Relaxed structures from a DFT study of Co substituting for Al at the coincidence interface of RuAl(110) with Ti-terminated TiN(111)

They can include metastable forms and reference structures, such as a clean host or a free molecule. Learned potentials proposed many of the starting structures, and made any amorphous part.

A periodic cell (Al77CoN63Ru78Ti84, net moment 3.1 μB), relaxed in r2SCAN with the first 68 atoms held:
303
Lattice="-2.9827 8.4365 0 -17.8964 -4.2182 0 0.049 0.2962 22.4024" pbc="T T T"
N -12.57 -0.913 18.349
N -15.535 -0.338 18.343
N -14.607 4.693 18.337
N -14.542 -3.151 18.364
N -17.485 -2.55 18.403
N -9.612 -1.518 18.416
N -18.515 0.248 18.357
N -7.617 0.705 18.439
N -10.617 1.309 18.4
N -13.598 1.882 18.378
N -16.556 2.457 18.387
N -19.497 3.048 18.406
N -8.658 3.514 18.415
N -11.647 4.104 18.364
N -3.623 5.074 18.389
N -6.622 5.694 18.447
N -4.571 7.875 18.431
N -4.587 0.071 18.464
N -2.596 2.283 18.455
N -5.631 2.909 18.454
N -9.627 6.313 18.472
Ti -12.896 -2.577 19.523
Ti -15.791 -1.997 19.533
Ti -11.995 2.434 19.497
Ti -0.883 2.808 19.515
Ti -14.958 3.036 19.514
Ti -12.997 5.222 19.54
Ti -4.922 6.165 19.546
Ti -7.98 -0.923 19.558
Ti -10.929 -0.317 19.562
Ti -13.887 0.222 19.587
Ti -2.849 0.608 19.623
Ti -16.855 0.752 19.596
Ti -5.904 1.201 19.615
Ti -8.972 1.828 19.593
Ti -3.946 3.429 19.582
Ti -17.883 3.623 19.553
Ti -7.011 4.033 19.61
Ti -10.038 4.619 19.611
Ti -1.94 5.539 19.564
Ti -7.95 6.827 19.589
Ti -2.895 8.449 19.572
Ru -15.34 4.634 21.64
Ru -18.453 4.808 21.649
Ru -12.335 0.42 21.672
Ru -9.36 0.365 21.673
Ru -15.378 0.53 21.69
Ru -18.414 0.641 21.697
Ru -0.652 0.641 21.748
Ru -12.19 4.625 21.726
Ru -3.452 4.836 21.716
Ru -6.486 0.363 21.788
Ru -9.165 4.659 21.817
Ru -6.302 4.822 21.774
Al -10.859 -1.746 21.929
Al -13.932 -1.593 21.899
Al -17.003 -1.483 21.92
Ru -3.638 0.549 21.852
Al -13.752 2.548 21.922
Al -10.732 2.527 21.921
Al -16.845 2.63 21.941
Al -7.798 2.546 21.99
Al -4.996 2.647 22.024
Al -2.088 2.718 21.974
Al -19.919 2.755 21.967
Al -10.791 6.669 22.092
Al -4.99 6.977 22.1
Al -7.888 6.814 22.215
Al -16.952 -3.957 1.535
Ru -15.446 -1.886 1.534
Ru -12.423 -1.94 1.526
Al -16.933 0.241 1.509
Al -13.908 0.183 1.494
Al -10.907 0.152 1.509
Ru -15.397 2.303 1.542
Al -16.916 4.43 1.489
Al -13.888 4.376 1.504
Al -2.028 4.479 1.546
Ru -9.427 -1.967 1.601
Ru -18.442 -1.846 1.588
Al -7.955 0.17 1.601
Al -2.042 0.264 1.626
Ru -12.384 2.267 1.555
Ru -9.413 2.273 1.599
Ru -6.461 2.307 1.646
Ru -18.424 2.356 1.561
Ru -3.509 2.35 1.634
Al -10.884 4.361 1.599
Al -4.965 4.448 1.624
Ru -3.507 6.594 1.639
Al -5.014 0.215 1.678
Al -7.901 4.401 1.664
Ru -9.439 6.489 1.735
Ru -6.458 6.562 1.741
Al -13.921 -1.915 3.645
Ru -15.421 0.197 3.612
Ru -12.417 0.182 3.616
Ru -18.402 4.427 3.635
Ru -15.41 4.407 3.619
Al -16.918 -1.9 3.682
Al -10.932 -1.925 3.68
Ru -18.416 0.217 3.651
Ru -9.439 0.185 3.674
Ru -6.473 0.195 3.747
Ru -0.505 0.221 3.698
Al -19.89 2.326 3.725
Al -16.914 2.311 3.663
Al -13.914 2.294 3.659
Al -10.923 2.295 3.705
Al -2.005 2.322 3.744
Ru -12.428 4.395 3.665
Ru -9.439 4.405 3.734
Ru -3.483 4.436 3.713
Ru -3.489 0.215 3.756
Al -7.95 2.305 3.763
Al -4.976 2.317 3.781
Ru -6.452 4.424 3.754
Al -10.953 6.514 3.78
Al -7.954 6.529 3.838
Al -4.96 6.542 3.812
Al -16.916 0.179 5.71
Al -13.926 0.193 5.676
Al -10.929 0.208 5.73
Al -16.903 4.405 5.734
Ru -18.388 -1.936 5.827
Ru -15.405 -1.937 5.764
Ru -12.42 -1.915 5.762
Ru -9.457 -1.897 5.838
Al -7.962 0.213 5.827
Al -1.975 0.187 5.842
Ru -18.392 2.293 5.811
Ru -15.425 2.304 5.764
Ru -12.44 2.319 5.78
Ru -9.454 2.329 5.846
Al -19.866 4.4 5.782
Al -13.93 4.418 5.751
Al -10.959 4.429 5.806
Al -1.982 4.399 5.797
Al -4.974 0.203 5.871
Ru -6.468 2.318 5.894
Ru -3.475 2.296 5.883
Al -7.967 4.428 5.855
Al -4.964 4.413 5.854
Ru -9.463 6.541 5.899
Ru -6.459 6.527 5.909
Ru -3.459 6.509 5.873
Al -13.875 -1.916 7.825
Ru -15.416 0.154 7.778
Ru -12.437 0.237 7.776
Al -13.982 2.323 7.845
Al -16.845 -1.986 7.889
Al -10.944 -1.883 7.906
Ru -18.367 0.12 7.888
Ru -0.435 0.131 7.935
Ru -9.47 0.257 7.905
Al -16.906 2.258 7.893
Al -10.998 2.367 7.913
Ru -18.325 4.369 7.932
Ru -15.444 4.419 7.88
Ru -12.479 4.451 7.911
Ru -6.476 0.233 7.986
Ru -3.448 0.175 7.985
Al -19.838 2.243 7.975
Al -1.942 2.24 7.986
Al -4.964 2.298 8.026
Al -7.995 2.354 8.006
Ru -6.485 4.427 7.971
Ru -3.453 4.37 7.954
Ru -9.503 4.461 7.958
Al -7.975 6.546 8.022
Al -4.942 6.488 8.008
Al -10.977 6.575 8.002
Al -13.933 0.183 9.699
Al -16.818 0.021 9.829
Al -11.044 0.342 9.815
Al -14.04 4.468 9.923
Al -1.842 0.071 9.999
Al -4.924 0.187 10.018
Al -7.995 0.342 9.981
Al -19.728 4.278 9.969
Co -16.808 4.322 10.011
Al -1.916 4.265 9.952
Al -4.99 4.402 9.972
Al -11.11 4.497 9.993
Al -8.085 4.48 9.992
Ru -15.183 -2.014 10.055
Ru -12.384 -1.82 10.11
Ru -15.518 2.188 10.124
Ru -12.674 2.353 10.092
Ru -18.187 -2.064 10.173
Ru -9.494 -1.768 10.236
Ru -18.336 2.164 10.193
Ru -9.653 2.398 10.184
Ru -3.407 6.382 10.217
Ru -6.456 6.501 10.225
Ru -9.503 6.607 10.244
Ru -3.382 2.221 10.27
Ru -6.498 2.399 10.272
Ti -12.966 -2.581 12.294
Ti -16.01 -1.981 12.278
Ti -13.897 0.243 12.324
Ti -11.801 2.44 12.299
Ti -1.043 2.829 12.342
Ti -14.839 3.033 12.301
Ti -17.897 3.669 12.316
Ti -12.87 5.232 12.318
Ti -1.994 5.749 12.342
Ti -4.981 6.305 12.319
Ti -7.949 6.832 12.33
Ti -7.924 -1.064 12.352
Ti -10.878 -0.454 12.357
Ti -3.062 0.617 12.379
Ti -16.925 0.904 12.362
Ti -5.953 1.198 12.393
Ti -8.838 1.835 12.372
Ti -3.95 3.434 12.363
Ti -6.876 4.02 12.402
Ti -9.844 4.623 12.414
Ti -3.064 8.474 12.408
N -14.272 -1.441 13.447
N -12.215 0.747 13.439
N -16.267 -3.651 13.463
N -11.242 -2.082 13.472
N -17.269 -0.808 13.48
N -9.243 0.138 13.494
N -1.371 1.175 13.514
N -15.222 1.373 13.463
N -18.216 1.997 13.518
N -10.191 2.953 13.547
N -13.184 3.545 13.492
N -2.337 4.015 13.504
N -16.217 4.156 13.46
N -5.279 4.6 13.527
N -8.239 5.173 13.536
N -11.221 5.747 13.512
N -6.285 -0.469 13.563
N -4.31 1.771 13.551
N -7.229 2.364 13.576
N -3.323 6.813 13.558
N -6.302 7.393 13.572
Ti -14.595 -3.124 14.642
Ti -17.562 -2.511 14.684
Ti -9.576 -1.543 14.699
Ti -12.577 -0.927 14.673
Ti -15.577 -0.313 14.663
Ti -18.57 0.308 14.7
Ti -7.614 0.678 14.741
Ti -10.571 1.276 14.687
Ti -13.545 1.869 14.653
Ti -2.644 2.299 14.722
Ti -16.541 2.499 14.674
Ti -19.527 3.121 14.708
Ti -11.569 4.094 14.721
Ti -14.57 4.705 14.669
Ti -3.638 5.137 14.713
Ti -6.615 5.71 14.726
Ti -9.577 6.296 14.731
Ti -4.634 7.935 14.75
Ti -4.643 0.086 14.77
Ti -5.606 2.895 14.76
Ti -8.572 3.499 14.764
N -12.908 -2.602 15.907
N -15.886 -1.997 15.922
N -10.923 -0.389 15.932
N -13.904 0.21 15.907
N -16.882 0.812 15.925
N -11.914 2.416 15.932
N -14.896 3.017 15.913
N -17.876 3.63 15.93
N -12.911 5.236 15.934
N -7.935 -0.989 15.979
N -2.972 0.626 15.993
N -5.949 1.225 16.006
N -8.929 1.821 15.977
N -0.978 2.827 15.954
N -3.963 3.433 15.982
N -6.944 4.043 15.999
N -9.927 4.642 15.979
N -1.971 5.642 15.956
N -4.957 6.25 15.987
N -7.935 6.849 16.005
N -2.965 8.456 15.96
Ti -14.214 -1.463 17.144
Ti -13.267 3.559 17.148
Ti -11.241 -2.056 17.17
Ti -17.206 -0.873 17.167
Ti -6.283 -0.45 17.24
Ti -9.282 0.165 17.213
Ti -12.261 0.761 17.181
Ti -1.29 1.141 17.228
Ti -15.222 1.347 17.188
Ti -18.198 1.923 17.198
Ti -7.271 2.356 17.24
Ti -10.273 2.963 17.189
Ti -2.313 3.943 17.206
Ti -16.232 4.165 17.153
Ti -5.304 4.565 17.237
Ti -19.195 4.761 17.193
Ti -11.269 5.781 17.223
Ti -3.27 6.755 17.213
Ti -6.266 7.378 17.246
Ti -4.267 1.754 17.271
Ti -8.296 5.193 17.258

A periodic cell (Al77CoN63Ru78Ti84, net moment 2.9 μB), relaxed in r2SCAN with the first 68 atoms held:
303
Lattice="-2.9827 8.4365 0 -17.8964 -4.2182 0 0.049 0.2962 22.4024" pbc="T T T"
N -12.57 -0.913 18.349
N -15.535 -0.338 18.343
N -14.607 4.693 18.337
N -14.542 -3.151 18.364
N -17.485 -2.55 18.403
N -9.612 -1.518 18.416
N -18.515 0.248 18.357
N -7.617 0.705 18.439
N -10.617 1.309 18.4
N -13.598 1.882 18.378
N -16.556 2.457 18.387
N -19.497 3.048 18.406
N -8.658 3.514 18.415
N -11.647 4.104 18.364
N -3.623 5.074 18.389
N -6.622 5.694 18.447
N -4.571 7.875 18.431
N -4.587 0.071 18.464
N -2.596 2.283 18.455
N -5.631 2.909 18.454
N -9.627 6.313 18.472
Ti -12.896 -2.577 19.523
Ti -15.791 -1.997 19.533
Ti -11.995 2.434 19.497
Ti -0.883 2.808 19.515
Ti -14.958 3.036 19.514
Ti -12.997 5.222 19.54
Ti -4.922 6.165 19.546
Ti -7.98 -0.923 19.558
Ti -10.929 -0.317 19.562
Ti -13.887 0.222 19.587
Ti -2.849 0.608 19.623
Ti -16.855 0.752 19.596
Ti -5.904 1.201 19.615
Ti -8.972 1.828 19.593
Ti -3.946 3.429 19.582
Ti -17.883 3.623 19.553
Ti -7.011 4.033 19.61
Ti -10.038 4.619 19.611
Ti -1.94 5.539 19.564
Ti -7.95 6.827 19.589
Ti -2.895 8.449 19.572
Ru -15.34 4.634 21.64
Ru -18.453 4.808 21.649
Ru -12.335 0.42 21.672
Ru -9.36 0.365 21.673
Ru -15.378 0.53 21.69
Ru -18.414 0.641 21.697
Ru -0.652 0.641 21.748
Ru -12.19 4.625 21.726
Ru -3.452 4.836 21.716
Ru -6.486 0.363 21.788
Ru -9.165 4.659 21.817
Ru -6.302 4.822 21.774
Al -10.859 -1.746 21.929
Al -13.932 -1.593 21.899
Al -17.003 -1.483 21.92
Ru -3.638 0.549 21.852
Al -13.752 2.548 21.922
Al -10.732 2.527 21.921
Al -16.845 2.63 21.941
Al -7.798 2.546 21.99
Al -4.996 2.647 22.024
Al -2.088 2.718 21.974
Al -19.919 2.755 21.967
Al -10.791 6.669 22.092
Al -4.99 6.977 22.1
Al -7.888 6.814 22.215
Al -16.957 -3.954 1.534
Ru -15.449 -1.882 1.534
Ru -12.424 -1.937 1.526
Al -16.938 0.244 1.506
Al -13.91 0.185 1.492
Al -10.907 0.155 1.51
Ru -15.4 2.306 1.542
Al -16.918 4.433 1.488
Al -13.89 4.378 1.505
Al -2.034 4.482 1.545
Ru -9.429 -1.965 1.603
Ru -18.446 -1.844 1.588
Al -7.956 0.172 1.605
Al -2.048 0.266 1.627
Ru -12.385 2.27 1.555
Ru -9.414 2.276 1.6
Ru -6.463 2.309 1.647
Ru -18.427 2.36 1.561
Ru -3.512 2.353 1.635
Al -10.885 4.363 1.6
Al -4.97 4.45 1.626
Ru -3.51 6.597 1.639
Al -5.017 0.216 1.681
Al -7.903 4.403 1.667
Ru -9.442 6.491 1.736
Ru -6.462 6.563 1.741
Al -13.926 -1.909 3.644
Ru -18.423 0.219 3.646
Ru -15.426 0.204 3.606
Ru -12.421 0.191 3.614
Ru -18.406 4.433 3.633
Ru -15.415 4.414 3.618
Al -16.923 -1.896 3.679
Al -10.937 -1.918 3.683
Ru -9.443 0.193 3.678
Ru -0.514 0.226 3.697
Al -19.898 2.331 3.724
Al -16.919 2.317 3.66
Al -13.918 2.303 3.658
Al -10.927 2.302 3.706
Al -2.014 2.326 3.745
Ru -12.43 4.402 3.667
Ru -9.443 4.41 3.737
Ru -3.492 4.44 3.715
Ru -6.477 0.2 3.755
Ru -3.496 0.216 3.76
Al -7.953 2.308 3.768
Al -4.982 2.32 3.786
Ru -6.458 4.426 3.759
Al -10.955 6.521 3.784
Al -7.959 6.533 3.842
Al -4.968 6.544 3.813
Al -16.925 0.188 5.705
Al -13.933 0.202 5.674
Al -10.933 0.219 5.731
Al -16.908 4.414 5.733
Al -13.935 4.427 5.75
Ru -18.397 -1.929 5.822
Ru -15.413 -1.921 5.759
Ru -12.43 -1.901 5.763
Ru -9.463 -1.888 5.839
Al -7.966 0.218 5.835
Al -1.989 0.192 5.841
Ru -18.401 2.294 5.804
Ru -15.433 2.307 5.76
Ru -12.447 2.328 5.779
Al -19.879 4.408 5.774
Al -10.959 4.437 5.813
Al -1.996 4.403 5.795
Al -4.983 0.209 5.878
Ru -9.462 2.342 5.851
Ru -6.474 2.326 5.905
Ru -3.485 2.3 5.889
Al -7.971 4.433 5.864
Al -4.979 4.416 5.866
Ru -9.467 6.541 5.909
Ru -6.466 6.524 5.916
Ru -3.471 6.514 5.872
Al -13.89 -1.918 7.833
Ru -15.43 0.171 7.773
Ru -12.45 0.244 7.773
Al -13.987 2.333 7.848
Al -16.861 -1.969 7.89
Al -10.951 -1.876 7.907
Ru -18.381 0.139 7.879
Ru -0.463 0.14 7.929
Ru -9.482 0.259 7.909
Al -16.92 2.284 7.892
Al -11.003 2.375 7.911
Ru -18.378 4.381 7.88
Ru -15.423 4.426 7.867
Ru -12.468 4.46 7.909
Ru -6.483 0.232 8.002
Ru -3.457 0.18 7.995
Al -19.857 2.252 7.971
Al -8.007 2.345 8.006
Al -4.974 2.304 8.029
Al -1.953 2.255 7.985
Ru -6.535 4.43 8.027
Ru -3.473 4.377 7.956
Ru -9.48 4.468 7.994
Al -4.96 6.488 8.009
Al -10.981 6.578 8.001
Al -7.979 6.557 8.026
Al -13.952 0.214 9.697
Al -16.847 0.055 9.821
Al -11.055 0.359 9.815
Al -19.751 4.314 9.943
Al -1.924 4.282 9.949
Al -16.839 4.384 9.89
Al -14.033 4.486 9.92
Al -1.849 0.082 10.003
Al -4.926 0.194 10.028
Al -8.01 0.34 9.987
Al -4.996 4.399 9.987
Al -11.12 4.501 9.999
Ru -15.216 -1.957 10.062
Ru -12.369 -1.772 10.119
Ru -15.532 2.211 10.144
Ru -12.673 2.367 10.091
Co -8.097 4.468 10.121
Ru -18.206 -2.043 10.168
Ru -9.495 -1.765 10.231
Ru -18.385 2.196 10.198
Ru -9.644 2.414 10.18
Ru -6.523 2.397 10.249
Ru -3.428 6.393 10.213
Ru -6.48 6.487 10.228
Ru -9.495 6.593 10.24
Ru -3.39 2.232 10.272
Ti -12.951 -2.582 12.299
Ti -16.005 -1.988 12.293
Ti -7.915 -1.069 12.345
Ti -13.884 0.231 12.323
Ti -11.794 2.439 12.298
Ti -1.042 2.826 12.342
Ti -14.824 3.022 12.304
Ti -17.894 3.629 12.334
Ti -12.857 5.226 12.318
Ti -2.001 5.738 12.348
Ti -4.984 6.309 12.311
Ti -7.948 6.838 12.332
Ti -10.868 -0.456 12.354
Ti -3.065 0.62 12.38
Ti -16.914 0.895 12.368
Ti -5.957 1.212 12.383
Ti -8.833 1.839 12.362
Ti -3.955 3.439 12.369
Ti -6.889 4.047 12.378
Ti -9.814 4.615 12.389
Ti -3.06 8.469 12.402
N -14.267 -1.449 13.45
N -12.206 0.743 13.438
N -16.259 -3.661 13.461
N -11.235 -2.085 13.47
N -17.265 -0.816 13.484
N -9.238 0.137 13.49
N -1.37 1.172 13.512
N -15.212 1.363 13.468
N -18.214 1.983 13.525
N -10.183 2.955 13.543
N -13.174 3.541 13.494
N -2.337 4.011 13.509
N -16.206 4.148 13.458
N -5.282 4.606 13.525
N -8.236 5.177 13.543
N -11.21 5.745 13.506
N -6.284 -0.464 13.556
N -4.311 1.775 13.551
N -7.226 2.371 13.568
N -3.322 6.81 13.556
N -6.301 7.397 13.571
Ti -14.585 -3.133 14.643
Ti -17.563 -2.519 14.687
Ti -9.572 -1.543 14.696
Ti -12.57 -0.929 14.671
Ti -15.57 -0.32 14.668
Ti -18.566 0.304 14.701
Ti -7.612 0.679 14.735
Ti -10.564 1.275 14.686
Ti -13.537 1.864 14.654
Ti -2.643 2.3 14.722
Ti -16.532 2.493 14.677
Ti -19.524 3.117 14.708
Ti -11.558 4.094 14.718
Ti -14.563 4.702 14.67
Ti -3.641 5.138 14.715
Ti -6.608 5.713 14.728
Ti -9.578 6.299 14.731
Ti -4.633 7.934 14.747
Ti -4.643 0.09 14.769
Ti -5.608 2.898 14.757
Ti -8.566 3.5 14.758
N -12.904 -2.605 15.906
N -15.882 -2.003 15.922
N -10.918 -0.39 15.931
N -13.9 0.207 15.908
N -16.879 0.808 15.927
N -11.909 2.415 15.93
N -14.892 3.014 15.914
N -17.873 3.626 15.931
N -12.905 5.235 15.932
N -7.932 -0.988 15.977
N -2.972 0.625 15.992
N -5.949 1.227 16.005
N -8.926 1.822 15.974
N -0.976 2.824 15.955
N -3.965 3.433 15.982
N -6.942 4.044 15.998
N -9.923 4.642 15.977
N -1.97 5.639 15.957
N -4.956 6.251 15.989
N -7.935 6.851 16.003
N -2.964 8.453 15.96
Ti -14.212 -1.465 17.144
Ti -13.265 3.558 17.148
Ti -11.24 -2.057 17.169
Ti -17.206 -0.875 17.167
Ti -6.282 -0.449 17.239
Ti -9.279 0.164 17.211
Ti -12.259 0.76 17.182
Ti -1.29 1.141 17.228
Ti -15.221 1.346 17.189
Ti -18.196 1.922 17.198
Ti -7.27 2.355 17.239
Ti -10.272 2.962 17.187
Ti -2.313 3.942 17.207
Ti -16.23 4.163 17.155
Ti -5.303 4.565 17.238
Ti -19.193 4.76 17.193
Ti -11.268 5.78 17.222
Ti -3.27 6.756 17.213
Ti -6.266 7.378 17.245
Ti -4.267 1.755 17.27
Ti -8.296 5.193 17.256

A periodic cell (Al77CoN63Ru78Ti84, net moment 2.9 μB), relaxed in r2SCAN with the first 68 atoms held:
303
Lattice="-2.9827 8.4365 0 -17.8964 -4.2182 0 0.049 0.2962 22.4024" pbc="T T T"
N -12.57 -0.913 18.349
N -15.535 -0.338 18.343
N -14.607 4.693 18.337
N -14.542 -3.151 18.364
N -17.485 -2.55 18.403
N -9.612 -1.518 18.416
N -18.515 0.248 18.357
N -7.617 0.705 18.439
N -10.617 1.309 18.4
N -13.598 1.882 18.378
N -16.556 2.457 18.387
N -19.497 3.048 18.406
N -8.658 3.514 18.415
N -11.647 4.104 18.364
N -3.623 5.074 18.389
N -6.622 5.694 18.447
N -4.571 7.875 18.431
N -4.587 0.071 18.464
N -2.596 2.283 18.455
N -5.631 2.909 18.454
N -9.627 6.313 18.472
Ti -12.896 -2.577 19.523
Ti -15.791 -1.997 19.533
Ti -11.995 2.434 19.497
Ti -0.883 2.808 19.515
Ti -14.958 3.036 19.514
Ti -12.997 5.222 19.54
Ti -4.922 6.165 19.546
Ti -7.98 -0.923 19.558
Ti -10.929 -0.317 19.562
Ti -13.887 0.222 19.587
Ti -2.849 0.608 19.623
Ti -16.855 0.752 19.596
Ti -5.904 1.201 19.615
Ti -8.972 1.828 19.593
Ti -3.946 3.429 19.582
Ti -17.883 3.623 19.553
Ti -7.011 4.033 19.61
Ti -10.038 4.619 19.611
Ti -1.94 5.539 19.564
Ti -7.95 6.827 19.589
Ti -2.895 8.449 19.572
Ru -15.34 4.634 21.64
Ru -18.453 4.808 21.649
Ru -12.335 0.42 21.672
Ru -9.36 0.365 21.673
Ru -15.378 0.53 21.69
Ru -18.414 0.641 21.697
Ru -0.652 0.641 21.748
Ru -12.19 4.625 21.726
Ru -3.452 4.836 21.716
Ru -6.486 0.363 21.788
Ru -9.165 4.659 21.817
Ru -6.302 4.822 21.774
Al -10.859 -1.746 21.929
Al -13.932 -1.593 21.899
Al -17.003 -1.483 21.92
Ru -3.638 0.549 21.852
Al -13.752 2.548 21.922
Al -10.732 2.527 21.921
Al -16.845 2.63 21.941
Al -7.798 2.546 21.99
Al -4.996 2.647 22.024
Al -2.088 2.718 21.974
Al -19.919 2.755 21.967
Al -10.791 6.669 22.092
Al -4.99 6.977 22.1
Al -7.888 6.814 22.215
Al -16.954 -3.947 1.534
Ru -15.446 -1.875 1.533
Ru -12.422 -1.931 1.527
Al -16.936 0.25 1.507
Al -13.908 0.191 1.492
Al -10.905 0.16 1.509
Ru -15.398 2.313 1.541
Al -16.917 4.439 1.489
Al -13.888 4.384 1.504
Al -2.032 4.488 1.546
Ru -9.427 -1.958 1.603
Ru -18.444 -1.836 1.587
Al -7.954 0.179 1.604
Al -2.046 0.273 1.626
Ru -12.383 2.276 1.555
Ru -9.413 2.283 1.6
Ru -6.462 2.316 1.647
Ru -18.426 2.367 1.562
Ru -3.511 2.36 1.634
Al -10.882 4.37 1.6
Al -4.966 4.457 1.626
Ru -3.507 6.605 1.64
Al -5.013 0.223 1.681
Al -7.899 4.41 1.666
Ru -9.439 6.498 1.736
Ru -6.459 6.571 1.741
Al -13.922 -1.897 3.644
Ru -18.419 0.228 3.648
Ru -15.421 0.216 3.606
Ru -12.416 0.202 3.614
Ru -18.404 4.445 3.634
Ru -15.412 4.425 3.618
Al -16.918 -1.884 3.678
Al -10.934 -1.907 3.683
Ru -9.439 0.202 3.675
Ru -0.508 0.238 3.696
Al -19.894 2.342 3.727
Al -16.916 2.329 3.66
Al -13.915 2.314 3.657
Al -10.922 2.313 3.706
Al -2.01 2.339 3.746
Ru -12.427 4.413 3.665
Ru -9.437 4.421 3.737
Ru -3.486 4.453 3.717
Ru -6.472 0.212 3.751
Ru -3.491 0.233 3.759
Al -7.949 2.322 3.765
Al -4.979 2.335 3.784
Ru -6.453 4.443 3.759
Al -10.951 6.532 3.781
Al -7.953 6.547 3.84
Al -4.963 6.559 3.815
Al -16.919 0.205 5.703
Al -13.925 0.219 5.674
Al -10.926 0.234 5.733
Al -16.903 4.432 5.733
Ru -18.388 -1.915 5.821
Ru -15.407 -1.904 5.76
Ru -12.423 -1.883 5.765
Ru -9.457 -1.873 5.838
Al -7.962 0.236 5.832
Al -1.98 0.213 5.844
Ru -18.395 2.311 5.806
Ru -15.427 2.325 5.759
Ru -12.441 2.344 5.778
Ru -9.452 2.353 5.848
Al -19.879 4.424 5.78
Al -13.93 4.444 5.75
Al -1.992 4.422 5.798
Al -10.958 4.452 5.807
Al -4.971 0.227 5.88
Ru -6.47 2.341 5.901
Ru -3.481 2.315 5.89
Al -4.966 4.435 5.862
Al -7.961 4.454 5.86
Ru -3.466 6.538 5.879
Ru -9.462 6.564 5.901
Ru -6.46 6.558 5.917
Al -13.883 -1.896 7.834
Ru -15.421 0.194 7.769
Ru -12.44 0.266 7.776
Al -13.98 2.355 7.847
Al -16.857 -1.945 7.888
Al -10.942 -1.851 7.912
Ru -18.368 0.169 7.876
Ru -9.467 0.285 7.912
Al -16.913 2.312 7.89
Al -10.996 2.394 7.913
Ru -18.378 4.406 7.878
Ru -15.421 4.449 7.867
Ru -12.467 4.482 7.912
Ru -3.41 0.206 8.034
Ru -0.482 0.169 7.965
Ru -6.467 0.259 7.989
Al -19.853 2.283 7.968
Al -4.963 2.326 8.026
Al -1.94 2.295 7.97
Al -7.992 2.379 8.011
Ru -3.457 4.408 7.97
Ru -9.497 4.49 7.957
Ru -6.485 4.455 7.987
Al -4.947 6.513 8.013
Al -10.974 6.605 8.003
Al -7.969 6.578 8.022
Al -13.943 0.247 9.697
Al -16.838 0.087 9.812
Al -11.042 0.386 9.821
Al -19.737 4.348 9.947
Al -16.841 4.413 9.889
Al -14.035 4.512 9.923
Al -4.92 0.219 10.028
Al -7.988 0.366 9.985
Al -1.904 4.31 9.952
Al -4.986 4.428 9.986
Al -11.101 4.529 9.994
Al -8.089 4.506 9.997
Ru -15.215 -1.921 10.058
Ru -12.368 -1.744 10.126
Co -1.849 0.121 10.12
Ru -15.531 2.24 10.139
Ru -12.668 2.398 10.095
Ru -18.212 -2.024 10.159
Ru -9.488 -1.744 10.242
Ru -18.384 2.222 10.188
Ru -3.353 2.25 10.236
Ru -9.643 2.429 10.187
Ru -3.433 6.448 10.219
Ru -6.441 6.542 10.224
Ru -9.496 6.636 10.237
Ru -6.489 2.421 10.279
Ti -12.952 -2.584 12.299
Ti -16.013 -1.994 12.287
Ti -13.89 0.226 12.322
Ti -11.799 2.435 12.304
Ti -1.053 2.82 12.332
Ti -14.826 3.022 12.304
Ti -17.901 3.63 12.332
Ti -12.865 5.226 12.321
Ti -2.007 5.733 12.347
Ti -4.983 6.282 12.322
Ti -7.95 6.826 12.319
Ti -7.925 -1.067 12.351
Ti -10.875 -0.46 12.355
Ti -3.048 0.591 12.361
Ti -16.921 0.89 12.365
Ti -5.956 1.191 12.393
Ti -8.84 1.83 12.375
Ti -3.951 3.414 12.352
Ti -6.877 4.017 12.4
Ti -9.842 4.619 12.419
Ti -3.083 8.465 12.378
N -14.272 -1.454 13.447
N -12.212 0.74 13.44
N -11.239 -2.087 13.475
N -17.27 -0.822 13.478
N -9.242 0.134 13.498
N -1.375 1.163 13.51
N -15.219 1.36 13.464
N -4.311 1.763 13.542
N -18.219 1.98 13.52
N -10.19 2.949 13.549
N -13.179 3.539 13.497
N -2.343 4.004 13.505
N -16.21 4.145 13.457
N -5.28 4.586 13.53
N -19.25 4.771 13.455
N -8.238 5.169 13.537
N -11.219 5.744 13.514
N -6.283 -0.473 13.563
N -7.231 2.359 13.577
N -3.326 6.804 13.554
N -6.3 7.388 13.566
Ti -14.591 -3.134 14.641
Ti -17.564 -2.525 14.683
Ti -9.574 -1.547 14.699
Ti -12.575 -0.932 14.672
Ti -15.574 -0.322 14.665
Ti -18.571 0.298 14.697
Ti -7.614 0.673 14.743
Ti -10.57 1.273 14.69
Ti -13.544 1.86 14.654
Ti -2.646 2.294 14.72
Ti -16.537 2.49 14.674
Ti -19.529 3.114 14.702
Ti -11.566 4.092 14.724
Ti -14.567 4.698 14.672
Ti -3.642 5.128 14.714
Ti -6.617 5.707 14.725
Ti -9.575 6.294 14.731
Ti -4.631 7.925 14.747
Ti -4.638 0.082 14.765
Ti -5.606 2.891 14.755
Ti -8.571 3.495 14.766
N -12.908 -2.607 15.906
N -15.885 -2.005 15.92
N -10.922 -0.392 15.934
N -13.904 0.205 15.908
N -16.882 0.805 15.925
N -11.913 2.412 15.933
N -14.896 3.012 15.913
N -17.877 3.624 15.929
N -12.91 5.234 15.935
N -7.933 -0.992 15.979
N -2.972 0.621 15.991
N -5.947 1.222 16.006
N -8.928 1.819 15.978
N -0.979 2.82 15.952
N -3.963 3.427 15.981
N -6.943 4.04 15.999
N -9.925 4.64 15.98
N -1.972 5.636 15.955
N -4.957 6.246 15.987
N -7.934 6.847 16.004
N -2.965 8.45 15.958
Ti -14.214 -1.466 17.143
Ti -13.266 3.556 17.148
Ti -11.241 -2.058 17.171
Ti -17.207 -0.877 17.165
Ti -6.281 -0.451 17.24
Ti -9.281 0.163 17.214
Ti -12.261 0.758 17.182
Ti -1.291 1.139 17.226
Ti -15.223 1.344 17.189
Ti -18.197 1.921 17.197
Ti -7.271 2.355 17.241
Ti -10.272 2.962 17.19
Ti -2.312 3.94 17.206
Ti -16.232 4.162 17.154
Ti -5.304 4.564 17.236
Ti -19.194 4.758 17.192
Ti -11.269 5.78 17.223
Ti -3.269 6.754 17.213
Ti -6.266 7.376 17.245
Ti -4.268 1.752 17.27
Ti -8.296 5.192 17.259
